Relaxed structures from a DFT study of B at the Σ9 (221)[1-10] symmetric tilt grain boundary in fcc Ir

They can include metastable forms and reference structures, such as a clean host or a free molecule. Learned potentials proposed many of the starting structures, and made any amorphous part.

A bicrystal and its third vector (BIr152), relaxed in r2SCAN:
153
Lattice="5.4376 8.1564 0.0053 -5.4376 8.1564 0.0052 0.0001 0.0161 25.0016" pbc="T T T"
Ir -3.398 6.168 0.542
Ir -0.679 6.169 0.542
Ir 2.039 6.169 0.547
Ir -0.68 14.324 0.547
Ir -4.758 8.351 1.171
Ir -2.039 8.352 1.167
Ir 0.68 8.351 1.168
Ir 3.399 8.352 1.167
Ir -0.68 2.53 1.717
Ir -3.399 10.686 1.727
Ir -0.679 10.687 1.719
Ir 2.038 10.687 1.719
Ir -2.037 4.752 2.4
Ir 0.68 4.752 2.409
Ir -2.041 12.908 2.406
Ir 0.68 12.909 2.409
Ir -3.399 7.017 3.05
Ir -0.68 7.017 3.054
Ir 2.039 7.017 3.059
Ir -0.68 15.173 3.055
Ir 0.68 1.137 3.675
Ir -2.038 9.293 3.674
Ir 0.68 9.293 3.674
Ir 3.398 9.293 3.674
Ir -0.679 3.392 4.305
Ir 2.039 3.392 4.31
Ir -0.682 11.545 4.306
Ir 2.041 11.546 4.306
Ir -2.039 5.661 4.969
Ir 0.68 5.661 4.978
Ir 3.398 5.661 4.969
Ir 0.68 13.81 4.957
Ir -3.399 7.949 5.598
Ir 4.758 7.949 5.598
Ir -0.679 7.951 5.601
Ir 2.039 7.951 5.606
Ir 0.68 2.036 6.243
Ir -2.041 10.191 6.243
Ir 0.68 10.193 6.24
Ir 3.4 10.191 6.243
Ir -0.68 4.283 6.874
Ir 2.04 4.283 6.879
Ir -0.678 12.438 6.872
Ir 2.038 12.438 6.872
Ir -2.039 6.57 7.498
Ir 0.68 6.572 7.505
Ir 3.399 6.57 7.498
Ir 0.68 14.711 7.472
Ir -3.399 8.828 8.177
Ir -0.679 8.839 8.178
Ir 2.039 8.839 8.178
Ir 4.759 8.828 8.172
Ir 0.68 2.941 8.801
Ir -2.036 11.096 8.799
Ir 0.68 11.092 8.805
Ir 3.395 11.096 8.799
Ir -3.4 5.22 9.411
Ir -0.68 5.221 9.422
Ir 2.039 5.221 9.428
Ir -0.679 13.376 9.416
Ir -4.758 7.475 10.097
Ir -2.02 7.476 10.068
Ir 0.68 7.485 10.089
Ir 3.379 7.476 10.069
Ir -0.697 1.569 10.755
Ir -3.382 9.726 10.766
Ir -0.679 9.703 10.778
Ir 2.038 9.703 10.778
Ir -2.036 3.878 11.3
Ir 0.68 3.907 11.309
Ir -2.042 12.034 11.305
Ir 0.68 12.031 11.306
Ir -3.383 6.037 11.947
Ir -0.681 6.069 11.951
Ir 2.041 6.069 11.956
Ir -0.695 14.193 11.952
B -4.757 8.258 12.056
Ir 0.68 2.078 13.065
Ir -2.021 10.186 13.065
Ir 0.68 10.17 13.053
Ir 3.381 10.186 13.064
Ir -3.374 7.966 13.68
Ir -0.681 7.986 13.673
Ir 2.041 7.986 13.678
Ir 4.734 7.966 13.679
Ir -2.042 5.663 14.238
Ir 0.68 5.662 14.24
Ir 3.401 5.663 14.238
Ir 0.68 13.804 14.249
Ir -0.683 3.432 14.918
Ir 2.043 3.432 14.923
Ir -0.68 11.587 14.923
Ir 2.04 11.587 14.923
Ir 0.68 1.173 15.599
Ir -2.044 9.326 15.577
Ir 0.68 9.323 15.572
Ir 3.403 9.326 15.577
Ir -3.403 7.045 16.205
Ir -0.68 7.05 16.189
Ir 2.039 7.05 16.194
Ir -0.676 15.201 16.21
Ir -2.041 4.792 16.823
Ir 0.68 4.794 16.828
Ir -2.037 12.948 16.829
Ir 0.68 12.945 16.829
Ir -0.682 2.524 17.489
Ir -3.396 10.68 17.5
Ir -0.677 10.68 17.499
Ir 2.036 10.68 17.499
Ir -4.758 8.39 18.135
Ir -2.038 8.391 18.127
Ir 0.68 8.394 18.124
Ir 3.397 8.391 18.127
Ir -3.398 6.146 18.763
Ir -0.68 6.147 18.754
Ir 2.039 6.147 18.759
Ir -0.68 14.302 18.768
Ir -2.038 3.903 19.392
Ir 0.68 3.903 19.395
Ir -2.04 12.059 19.397
Ir 0.68 12.059 19.398
Ir -0.68 1.617 20.021
Ir -3.398 9.773 20.032
Ir -0.68 9.772 20.027
Ir 2.039 9.772 20.027
Ir -4.758 7.504 20.69
Ir -2.039 7.504 20.688
Ir 0.68 7.504 20.692
Ir 3.398 7.504 20.688
Ir -3.398 5.249 21.322
Ir -0.679 5.248 21.32
Ir 2.039 5.248 21.325
Ir -0.68 13.405 21.328
Ir 0.68 2.97 21.943
Ir -2.038 11.128 21.944
Ir 0.68 11.128 21.945
Ir 3.397 11.128 21.944
Ir -3.399 8.863 22.6
Ir -0.679 8.863 22.595
Ir 2.038 8.863 22.595
Ir 4.758 8.863 22.595
Ir -2.038 6.641 23.275
Ir 0.68 6.642 23.28
Ir 3.398 6.641 23.275
Ir 0.68 14.798 23.284
Ir -0.68 4.306 23.828
Ir 2.039 4.306 23.833
Ir -0.68 12.461 23.835
Ir 2.039 12.461 23.835
Ir 0.68 2.125 24.455
Ir -2.04 10.28 24.455
Ir 0.68 10.28 24.454
Ir 3.399 10.28 24.455

A bicrystal and its third vector (BIr76), relaxed in r2SCAN:
77
Lattice="5.4376 0 0 2.7188 8.1564 0.0098 -0.0001 0.0301 25.0454" pbc="T T T"
Ir 4.759 6.174 0.546
Ir 7.478 6.174 0.546
Ir 0.681 0.2 1.167
Ir 3.4 0.201 1.166
Ir 2.04 2.535 1.723
Ir 4.758 2.535 1.723
Ir 3.399 4.761 2.414
Ir 6.118 4.758 2.407
Ir 4.76 7.024 3.057
Ir 7.477 7.024 3.057
Ir 0.68 1.143 3.678
Ir 3.399 1.141 3.675
Ir 2.039 3.393 4.307
Ir 4.76 3.393 4.308
Ir 3.399 5.659 4.961
Ir 6.118 5.663 4.976
Ir 4.759 7.952 5.606
Ir 7.477 7.952 5.606
Ir 0.68 2.036 6.244
Ir 3.399 2.035 6.248
Ir 2.039 4.286 6.878
Ir 4.759 4.286 6.878
Ir 3.399 6.56 7.474
Ir 6.118 6.57 7.504
Ir 2.038 0.672 8.181
Ir 4.761 0.672 8.181
Ir 3.399 2.938 8.794
Ir 6.118 2.94 8.798
Ir 2.045 5.224 9.425
Ir 4.754 5.224 9.425
Ir 3.399 7.478 10.123
Ir 6.118 7.468 10.073
Ir 2.054 1.573 10.776
Ir 4.744 1.572 10.777
Ir 3.399 3.869 11.3
Ir 6.118 3.906 11.311
Ir 2.028 6.043 11.978
Ir 4.77 6.043 11.978
B 0.68 0.113 12.074
Ir 3.399 2.064 13.103
Ir 6.118 2.101 13.091
Ir 4.78 7.988 13.715
Ir 7.456 7.988 13.715
Ir 3.399 5.679 14.293
Ir 6.118 5.697 14.287
Ir 2.041 3.451 14.961
Ir 4.758 3.451 14.961
Ir 0.681 1.199 15.635
Ir 3.4 1.192 15.618
Ir 4.755 7.072 16.255
Ir 7.482 7.072 16.255
Ir 3.4 4.819 16.87
Ir 6.118 4.817 16.867
Ir 2.039 2.551 17.54
Ir 4.76 2.551 17.54
Ir 0.681 0.265 18.171
Ir 3.4 0.263 18.172
Ir 4.76 6.173 18.81
Ir 7.477 6.173 18.81
Ir 3.399 3.93 19.439
Ir 6.118 3.929 19.442
Ir 2.04 1.647 20.071
Ir 4.759 1.647 20.071
Ir 3.4 7.535 20.739
Ir 6.118 7.535 20.739
Ir 2.04 5.281 21.368
Ir 4.759 5.281 21.368
Ir 3.4 3.003 21.987
Ir 6.118 3.006 21.989
Ir 2.04 0.741 22.638
Ir 4.759 0.741 22.638
Ir 3.399 6.674 23.324
Ir 6.118 6.672 23.322
Ir 2.04 4.338 23.879
Ir 4.759 4.338 23.879
Ir 3.399 2.158 24.5
Ir 6.118 2.157 24.5
